Relaxed structures: I4/mmm Ca2ZnN2(001) on P63/mmc Mg3BN3(10-12)

5 cells of Ca2ZnN2(001) on 1 of Mg3BN3(10-12), with [010] along [1-210]; the film is strained by −1.2% and −3.9% in the plane and +1.1% along its normal. The learned potential PET-MAD placed the film on the substrate, for up to three pairs of terminations. DFT then relaxed up to 6 Å on each side of the interface, with the rest of the substrate held and the rest of the film rigid, and the same atoms of each slab alone.

The interface (14 B, 40 Ca, 42 Mg, 82 N and 20 Zn atoms), relaxed in r2SCAN+rVV10:
198
Lattice="3.5211 0 0 0 17.1135 0 0 0 57.6" pbc="T T F"
Mg 1.794 5.331 6.769
Mg 0.037 7.928 6.752
N 0.035 6.022 7.381
N 1.791 3.397 7.587
B 1.698 2.09 7.844
N 0.969 11.634 7.904
Mg 3.325 16.734 7.905
B 0.494 10.427 8.029
N 1.588 0.808 8.221
N 0.126 9.129 8.349
Mg 0.026 4.116 8.409
Mg 2.784 12.804 8.357
N 3.194 14.856 8.421
Mg 0.097 6.995 9.333
Mg 1.435 14.88 9.507
Mg 1.909 9.179 9.591
N 1.853 7.199 10.287
Mg 1.72 0.789 10.42
N 0.057 4.314 10.447
N 1.822 12.947 10.416
B 0.011 3.037 10.848
B 1.762 11.696 10.807
Mg 1.821 5.324 11.055
N 3.484 1.76 11.231
N 1.731 16.075 11.236
N 1.766 10.405 11.263
Mg 1.788 14.188 12.029
Mg 1.761 7.945 12.208
Mg 0 16.502 12.208
Mg 0 10.207 12.433
N 1.761 5.462 13.155
N 0 8.307 13.157
N 0 14.018 13.155
Mg 0 2.013 13.382
B 1.761 4.21 13.632
B 0 12.767 13.632
Mg 0 6.407 13.882
N 0 0.113 14.107
N 1.761 2.958 14.11
N 0 11.515 14.11
Mg 0 15.327 14.832
Mg 1.761 0.475 15.057
Mg 0 9.032 15.057
Mg 1.761 11.294 15.282
N 0 6.548 16.004
N 1.761 9.394 16.006
N 1.761 15.105 16.004
Mg 1.761 3.099 16.232
B 0 5.297 16.481
B 1.761 13.854 16.481
Mg 1.761 7.494 16.731
N 1.761 1.199 16.956
N 0 4.045 16.959
N 1.761 12.602 16.959
Mg 1.761 16.413 17.681
Mg 0 1.562 17.906
Mg 1.761 10.118 17.906
Mg 0 12.38 18.131
N 1.761 7.635 18.853
N 0 10.481 18.856
N 0 16.192 18.853
Mg 0 4.186 19.081
B 1.761 6.383 19.331
B 0 14.94 19.331
Mg 0 8.581 19.58
N 0 2.286 19.805
N 1.761 5.132 19.808
N 0 13.689 19.808
Mg 0 0.386 20.53
Mg 1.761 2.682 20.734
Mg 0 11.242 20.759
Mg 1.761 13.509 20.973
N 1.761 0.091 21.706
N 0.001 8.788 21.698
N 1.761 11.627 21.77
Mg 1.761 5.25 21.908
B 0.001 7.516 22.113
B 1.761 15.974 22.236
Mg 1.761 9.705 22.407
N 0.001 6.245 22.523
N 1.762 3.362 22.664
N 1.762 14.743 22.768
Mg 1.762 1.427 23.322
Mg 1.762 12.631 23.594
Mg 0.001 3.553 23.671
Mg 0.001 14.695 24.067
N 0.001 1.35 24.48
N 1.762 9.705 24.549
Mg 0.002 6.304 24.558
N 0.001 12.758 24.666
Mg 0.001 10.793 24.795
B 0.002 0.099 25.005
B 1.762 8.438 25.005
N 1.762 7.154 25.374
N 0.002 4.455 25.557
N 0.003 16.041 25.613
Mg 0.002 2.446 26.29
Mg 1.763 5.077 26.251
Ca 0.005 13.895 27.204
Ca 1.764 16.866 27.348
N 1.763 2.302 27.567
Ca 0.005 7.519 27.636
Ca 0.006 10.855 28.027
N 1.766 12.569 28.039
N 1.766 9.134 28.124
N 1.764 5.701 28.198
Ca 0.003 4.109 28.383
N 0.006 16.014 28.768
Zn 1.765 1.985 29.457
Zn 1.767 15.781 29.841
Zn 1.767 9.052 29.932
Zn 1.767 12.664 29.861
Zn 1.766 5.865 29.995
N 1.768 2.269 31.268
Ca 0.007 0.42 31.666
N 1.768 9.065 31.743
N 1.768 12.5 31.678
N 1.768 5.657 31.77
N 1.767 15.916 31.77
Ca 0.007 3.896 31.877
Ca 0.007 10.834 31.923
Ca 0.007 14.262 31.897
Ca 0.007 7.404 31.991
Ca 1.768 2.235 34.114
Ca 1.768 5.658 34.114
Ca 1.768 9.081 34.114
Ca 1.768 12.503 34.114
Ca 1.768 15.926 34.114
N 0.007 0.524 34.345
N 0.007 3.947 34.345
N 0.007 7.369 34.345
N 0.007 10.792 34.345
N 0.007 14.215 34.345
Zn 0.007 0.524 36.172
Zn 0.007 3.947 36.172
Zn 0.007 7.37 36.172
Zn 0.007 10.792 36.172
Zn 0.007 14.215 36.172
N 0.007 0.524 38
N 0.007 3.946 38
N 0.007 7.369 38
N 0.007 10.792 38
N 0.007 14.214 38
Ca 1.768 2.235 38.23
Ca 1.768 5.658 38.23
Ca 1.768 9.081 38.23
Ca 1.768 12.503 38.23
Ca 1.768 15.926 38.23
Ca 0.007 0.524 40.446
Ca 0.007 3.947 40.446
Ca 0.007 7.369 40.446
Ca 0.007 10.792 40.446
Ca 0.007 14.215 40.446
N 1.768 2.235 40.676
N 1.768 5.658 40.676
N 1.768 9.081 40.676
N 1.768 12.503 40.676
N 1.768 15.926 40.676
Zn 1.767 2.236 42.504
Zn 1.767 5.658 42.504
Zn 1.767 9.081 42.504
Zn 1.767 12.504 42.504
Zn 1.767 15.926 42.504
N 1.768 2.235 44.332
N 1.768 5.658 44.332
N 1.768 9.081 44.332
N 1.768 12.503 44.332
N 1.768 15.926 44.332
Ca 0.007 0.524 44.561
Ca 0.007 3.946 44.561
Ca 0.007 7.369 44.561
Ca 0.007 10.792 44.561
Ca 0.007 14.214 44.561
Ca 1.768 2.234 46.753
Ca 1.768 5.657 46.753
Ca 1.768 9.08 46.753
Ca 1.768 12.502 46.753
Ca 1.768 15.925 46.753
N 0.008 0.522 46.971
N 0.008 3.945 46.971
N 0.008 7.367 46.971
N 0.008 10.79 46.971
N 0.008 14.213 46.971
Zn 0.007 0.526 48.791
Zn 0.007 3.949 48.791
Zn 0.007 7.372 48.791
Zn 0.007 10.794 48.791
Zn 0.007 14.217 48.791
N 0.004 0.527 50.617
N 0.004 3.95 50.617
N 0.004 7.372 50.617
N 0.004 10.795 50.617
N 0.004 14.218 50.617
Ca 1.768 2.238 50.893
Ca 1.768 5.66 50.893
Ca 1.768 9.083 50.893
Ca 1.768 12.506 50.893
Ca 1.768 15.929 50.893

The strained slab of I4/mmm Ca2ZnN2(001) alone (40 Ca, 40 N and 20 Zn atoms), relaxed in r2SCAN+rVV10:
100
Lattice="3.5211 0 0 0 17.1135 0 0 0 38.4" pbc="T T F"
Ca 0.01 0.513 7.658
Ca 0.011 3.936 7.658
Ca 0.011 7.358 7.658
Ca 0.011 10.781 7.658
Ca 0.011 14.204 7.658
N 1.77 2.225 7.903
N 1.771 5.647 7.904
N 1.771 9.07 7.904
N 1.771 12.493 7.904
N 1.77 15.916 7.903
Zn 1.773 2.223 9.73
Zn 1.773 5.646 9.73
Zn 1.773 9.069 9.73
Zn 1.773 12.491 9.73
Zn 1.773 15.914 9.73
N 1.774 2.221 11.552
N 1.774 5.644 11.552
N 1.774 9.067 11.552
N 1.774 12.49 11.552
N 1.774 15.912 11.552
Ca 0.014 0.51 11.784
Ca 0.014 3.933 11.784
Ca 0.014 7.356 11.784
Ca 0.014 10.778 11.784
Ca 0.014 14.201 11.784
Ca 1.774 2.221 13.977
Ca 1.774 5.644 13.977
Ca 1.774 9.067 13.977
Ca 1.774 12.49 13.977
Ca 1.774 15.912 13.977
N 0.014 0.51 14.208
N 0.014 3.933 14.208
N 0.014 7.356 14.208
N 0.014 10.778 14.208
N 0.014 14.201 14.208
Zn 0.014 0.51 16.035
Zn 0.014 3.933 16.035
Zn 0.014 7.356 16.035
Zn 0.014 10.779 16.035
Zn 0.014 14.201 16.035
N 0.014 0.51 17.863
N 0.014 3.933 17.863
N 0.014 7.355 17.863
N 0.014 10.778 17.863
N 0.014 14.201 17.863
Ca 1.774 2.221 18.092
Ca 1.774 5.644 18.092
Ca 1.774 9.067 18.092
Ca 1.774 12.49 18.092
Ca 1.774 15.912 18.092
Ca 0.014 0.51 20.309
Ca 0.014 3.933 20.309
Ca 0.014 7.356 20.309
Ca 0.014 10.778 20.309
Ca 0.014 14.201 20.309
N 1.774 2.221 20.539
N 1.774 5.644 20.539
N 1.774 9.067 20.539
N 1.774 12.49 20.539
N 1.774 15.912 20.539
Zn 1.774 2.222 22.367
Zn 1.774 5.644 22.367
Zn 1.774 9.067 22.367
Zn 1.774 12.49 22.367
Zn 1.774 15.913 22.367
N 1.774 2.221 24.195
N 1.774 5.644 24.195
N 1.774 9.067 24.195
N 1.774 12.49 24.195
N 1.774 15.912 24.195
Ca 0.014 0.51 24.424
Ca 0.014 3.933 24.424
Ca 0.014 7.355 24.424
Ca 0.014 10.778 24.424
Ca 0.014 14.201 24.424
Ca 1.775 2.22 26.616
Ca 1.775 5.643 26.616
Ca 1.775 9.066 26.616
Ca 1.775 12.489 26.616
Ca 1.775 15.911 26.616
N 0.015 0.508 26.834
N 0.015 3.931 26.834
N 0.015 7.354 26.834
N 0.015 10.776 26.834
N 0.015 14.199 26.834
Zn 0.014 0.513 28.654
Zn 0.014 3.935 28.654
Zn 0.014 7.358 28.654
Zn 0.014 10.781 28.654
Zn 0.014 14.204 28.654
N 0.011 0.513 30.48
N 0.011 3.936 30.48
N 0.011 7.359 30.48
N 0.011 10.782 30.48
N 0.011 14.204 30.48
Ca 1.774 2.224 30.756
Ca 1.774 5.647 30.756
Ca 1.774 9.069 30.756
Ca 1.774 12.492 30.756
Ca 1.774 15.915 30.756

The interface (14 B, 40 Ca, 42 Mg, 82 N and 20 Zn atoms), relaxed in r2SCAN+rVV10:
198
Lattice="3.5211 0 0 0 17.1135 0 0 0 60.48" pbc="T T F"
N 1.754 13.83 7.369
Mg 3.515 14.464 7.888
Mg 1.751 12.015 8.002
N 3.512 11.492 9.015
N 1.761 3.378 9.241
B 1.762 2.095 9.546
B 0 10.268 9.55
Mg 0 16.954 9.593
Mg 0 3.975 9.895
N 3.518 15.018 9.946
N 1.762 0.811 9.961
N 0.004 9.112 10.191
Mg 3.516 13.045 10.5
Mg 0.002 7.224 11.043
Mg 1.758 15.183 10.983
Mg 1.764 9.23 11.242
N 1.758 12.967 11.782
N 0.002 4.38 11.924
N 1.762 7.217 11.89
Mg 1.761 0.891 12.108
B 1.758 11.745 12.331
B 0.001 3.12 12.395
Mg 1.762 5.317 12.62
N 0.001 1.858 12.834
N 1.76 16.11 12.818
N 1.761 10.516 12.873
Mg 1.759 14.226 13.583
Mg 1.761 7.945 13.799
Mg 0 16.502 13.799
Mg 0 10.207 14.024
N 1.761 5.462 14.746
N 0 8.307 14.749
N 0 14.018 14.746
Mg 0 2.013 14.974
B 1.761 4.21 15.224
B 0 12.767 15.224
Mg 0 6.407 15.473
N 0 0.113 15.698
N 1.761 2.958 15.701
N 0 11.515 15.701
Mg 0 15.327 16.423
Mg 1.761 0.475 16.648
Mg 0 9.032 16.648
Mg 1.761 11.294 16.873
N 0 6.548 17.595
N 1.761 9.394 17.598
N 1.761 15.105 17.595
Mg 1.761 3.099 17.823
B 0 5.297 18.073
B 1.761 13.854 18.073
Mg 1.761 7.494 18.322
N 1.761 1.199 18.548
N 0 4.045 18.55
N 1.761 12.602 18.55
Mg 1.761 16.413 19.272
Mg 0 1.562 19.497
Mg 1.761 10.118 19.497
Mg 0 12.38 19.722
N 1.761 7.635 20.444
N 0 10.481 20.447
N 0 16.192 20.444
Mg 0 4.186 20.672
B 1.761 6.383 20.922
B 0 14.94 20.922
Mg 0 8.581 21.172
N 0 2.286 21.397
N 1.761 5.132 21.399
N 0 13.689 21.399
Mg 0 0.386 22.121
Mg 1.76 2.756 22.279
Mg 3.508 11.256 22.343
Mg 1.766 13.524 22.618
N 1.765 17.087 23.221
N 3.498 8.739 23.278
N 1.747 11.597 23.31
Mg 1.681 5.338 23.598
B 3.46 7.516 23.823
B 1.82 15.895 23.848
Mg 1.732 9.681 23.99
N 1.723 3.425 24.171
N 3.419 6.285 24.354
N 1.872 14.69 24.44
Mg 1.737 1.349 24.788
Mg 3.483 3.408 25.087
Mg 1.778 12.462 25.172
N 3.478 1.485 25.73
Mg 0.397 14.578 25.982
N 1.705 9.605 26.117
N 3.497 12.49 26.243
Mg 3.258 6.396 26.481
Mg 3.461 10.571 26.543
B 1.589 8.388 26.674
B 0.333 0.995 26.916
N 1.482 7.172 27.2
N 1.238 14.638 27.887
N 0.737 0.401 28.008
Mg 2.931 13.391 28.075
Mg 2.469 16.332 28.292
Ca 1.175 7.671 29.737
Ca 1.069 4.352 29.942
Ca 1.147 11.09 29.974
Ca 0.941 1.057 30.161
N 2.919 9.429 30.188
N 2.878 12.812 30.182
Ca 1.033 14.637 30.19
N 2.89 6.051 30.265
N 2.766 2.749 30.427
N 2.71 16.349 30.416
Zn 2.882 9.397 32.02
Zn 2.856 12.8 32.024
Zn 2.863 6.04 32.08
Zn 2.801 2.705 32.214
Zn 2.777 16.34 32.201
N 2.838 12.86 33.849
N 2.839 6.033 33.919
N 2.843 9.441 33.863
N 2.834 2.614 34.025
N 2.839 16.292 34.009
Ca 1.085 7.729 34.117
Ca 1.083 11.136 34.114
Ca 1.07 0.911 34.194
Ca 1.075 4.334 34.17
Ca 1.075 14.58 34.154
Ca 2.838 2.604 36.36
Ca 2.838 6.026 36.36
Ca 2.838 9.449 36.36
Ca 2.838 12.872 36.36
Ca 2.838 16.294 36.36
N 1.077 0.892 36.591
N 1.077 4.315 36.591
N 1.077 7.738 36.591
N 1.077 11.161 36.591
N 1.077 14.583 36.591
Zn 1.077 0.893 38.418
Zn 1.077 4.315 38.418
Zn 1.077 7.738 38.418
Zn 1.077 11.161 38.418
Zn 1.077 14.584 38.418
N 1.077 0.892 40.246
N 1.077 4.315 40.246
N 1.077 7.738 40.246
N 1.077 11.16 40.246
N 1.077 14.583 40.246
Ca 2.838 2.604 40.476
Ca 2.838 6.026 40.476
Ca 2.838 9.449 40.476
Ca 2.838 12.872 40.476
Ca 2.838 16.294 40.476
Ca 1.078 0.892 42.692
Ca 1.078 4.315 42.692
Ca 1.078 7.738 42.692
Ca 1.078 11.161 42.692
Ca 1.078 14.583 42.692
N 2.838 2.604 42.922
N 2.838 6.026 42.922
N 2.838 9.449 42.922
N 2.838 12.872 42.922
N 2.838 16.294 42.922
Zn 2.838 2.604 44.75
Zn 2.838 6.027 44.75
Zn 2.838 9.45 44.75
Zn 2.838 12.872 44.75
Zn 2.838 16.295 44.75
N 2.838 2.604 46.578
N 2.838 6.026 46.578
N 2.838 9.449 46.578
N 2.838 12.872 46.578
N 2.838 16.294 46.578
Ca 1.077 0.892 46.807
Ca 1.077 4.315 46.807
Ca 1.077 7.738 46.807
Ca 1.077 11.16 46.807
Ca 1.077 14.583 46.807
Ca 2.839 2.603 48.999
Ca 2.839 6.025 48.999
Ca 2.839 9.448 48.999
Ca 2.839 12.871 48.999
Ca 2.839 16.294 48.999
N 1.079 0.89 49.217
N 1.079 4.313 49.217
N 1.079 7.736 49.217
N 1.079 11.159 49.217
N 1.079 14.581 49.217
Zn 1.078 0.895 51.037
Zn 1.078 4.318 51.037
Zn 1.078 7.74 51.037
Zn 1.078 11.163 51.037
Zn 1.078 14.586 51.037
N 1.075 0.896 52.863
N 1.075 4.318 52.863
N 1.075 7.741 52.863
N 1.075 11.164 52.863
N 1.075 14.586 52.863
Ca 2.838 2.606 53.139
Ca 2.838 6.029 53.139
Ca 2.838 9.452 53.139
Ca 2.838 12.874 53.139
Ca 2.838 16.297 53.139
